Relaxed structures: Pm-3m MgPd(110) on Fd-3m Ge(110)

3 cells of MgPd(110) on 2 of Ge(110), with [1-11] along [001]; the film is strained by +4.0% and +4.0% in the plane and −3.1% along its normal. The learned potential PET-MAD placed the film on the substrate, for up to three pairs of terminations. DFT then relaxed up to 6 Å on each side of the interface, with the rest of the substrate held and the rest of the film rigid, and the same atoms of each slab alone.

The interface (44 Ge, 4 H, 18 Mg and 18 Pd atoms), relaxed in r2SCAN+rVV10:
84
Lattice="0 5.658 0 -8.0016 0 0 0 0 48" pbc="T T F"
H -7.991 1.942 6.925
H -3.99 1.942 6.925
H -6 5.136 6.922
H -1.999 5.136 6.922
Ge -7.998 2.852 8.168
Ge -3.997 2.852 8.168
Ge -5.997 4.229 8.167
Ge -1.997 4.229 8.167
Ge -5.998 0.001 10.139
Ge -1.997 0.001 10.139
Ge -7.998 1.418 10.139
Ge -3.997 1.418 10.139
Ge -8 2.829 12.141
Ge -3.999 2.829 12.141
Ge -5.999 4.246 12.141
Ge -1.998 4.246 12.141
Ge -6.001 0 14.142
Ge -2 0 14.142
Ge -4.001 1.415 14.142
Ge 0 1.415 14.142
Ge -4.001 2.829 16.142
Ge 0 2.829 16.142
Ge -6.001 4.244 16.142
Ge -2 4.244 16.142
Ge -6.001 0 18.143
Ge -2 0 18.143
Ge -4.001 1.415 18.143
Ge 0 1.415 18.143
Ge -4.001 2.829 20.143
Ge 0 2.829 20.143
Ge -6.001 4.244 20.143
Ge -2 4.244 20.143
Ge -6.001 0 22.143
Ge -2 0 22.143
Ge -4.001 1.415 22.143
Ge 0 1.415 22.143
Ge -8 2.826 24.15
Ge -4.006 2.837 24.139
Ge -1.998 4.237 24.139
Ge -6.005 4.248 24.15
Ge -5.996 0.025 26.143
Ge -3.993 1.427 26.137
Ge -0.009 1.392 26.143
Ge -2.013 5.648 26.136
Ge -0.016 2.829 28.12
Ge -5.998 4.244 28.117
Ge -3.992 2.721 28.211
Ge -2.019 4.355 28.21
Mg -7.011 0.715 30.101
Mg -1.746 2.513 30.314
Mg -4.273 4.574 30.31
Pd -4.374 1.647 30.417
Pd -7.01 3.547 30.395
Pd -1.645 5.438 30.415
Pd -0.319 1.643 32.413
Pd -5.703 5.443 32.412
Mg -3.01 0.712 32.518
Mg -5.679 2.61 32.491
Pd -3.013 3.542 32.498
Mg -0.346 4.475 32.491
Mg -7.013 0.712 34.602
Pd -4.363 1.664 34.634
Mg -1.672 2.58 34.605
Pd -7.014 3.541 34.63
Mg -4.354 4.503 34.605
Pd -1.662 5.419 34.635
Mg -3.014 0.71 36.765
Pd -0.347 1.653 36.765
Mg -5.681 2.596 36.765
Pd -3.014 3.539 36.765
Mg -0.347 4.482 36.765
Pd -5.681 5.425 36.765
Mg -7.013 0.712 38.883
Pd -4.349 1.653 38.919
Mg -1.679 2.598 38.883
Pd -7.016 3.539 38.919
Mg -4.346 4.484 38.883
Pd -1.681 5.425 38.919
Pd -0.347 1.655 40.909
Pd -3.014 3.542 40.909
Pd -5.681 5.428 40.909
Mg -3.013 0.715 41.105
Mg -5.68 2.601 41.105
Mg -0.346 4.487 41.105

The strained slab of Pm-3m MgPd(110) alone (18 Mg and 18 Pd atoms), relaxed in r2SCAN+rVV10:
36
Lattice="0 5.658 0 -8.0016 0 0 0 0 24" pbc="T T F"
Mg -7.016 0.716 6.592
Mg -1.681 2.602 6.592
Mg -4.349 4.488 6.592
Pd -4.348 1.659 6.791
Pd -7.016 3.545 6.791
Pd -1.681 5.431 6.791
Mg -3.016 0.712 8.818
Pd -0.348 1.655 8.776
Mg -5.683 2.598 8.818
Pd -3.015 3.541 8.776
Mg -0.349 4.484 8.818
Pd -5.683 5.427 8.776
Mg -7.018 0.71 10.922
Pd -4.35 1.653 10.946
Mg -1.683 2.595 10.922
Pd -7.017 3.539 10.946
Mg -4.351 4.481 10.922
Pd -1.683 5.425 10.946
Mg -3.018 0.706 13.068
Pd -0.351 1.649 13.068
Mg -5.685 2.592 13.068
Pd -3.018 3.535 13.068
Mg -0.351 4.478 13.068
Pd -5.685 5.421 13.068
Mg -7.017 0.708 15.187
Pd -4.353 1.649 15.222
Mg -1.683 2.594 15.187
Pd -7.02 3.535 15.222
Mg -4.35 4.48 15.187
Pd -1.686 5.421 15.222
Pd -0.351 1.652 17.212
Pd -3.019 3.538 17.212
Pd -5.686 5.424 17.212
Mg -3.018 0.711 17.408
Mg -5.685 2.597 17.408
Mg -0.35 4.483 17.408
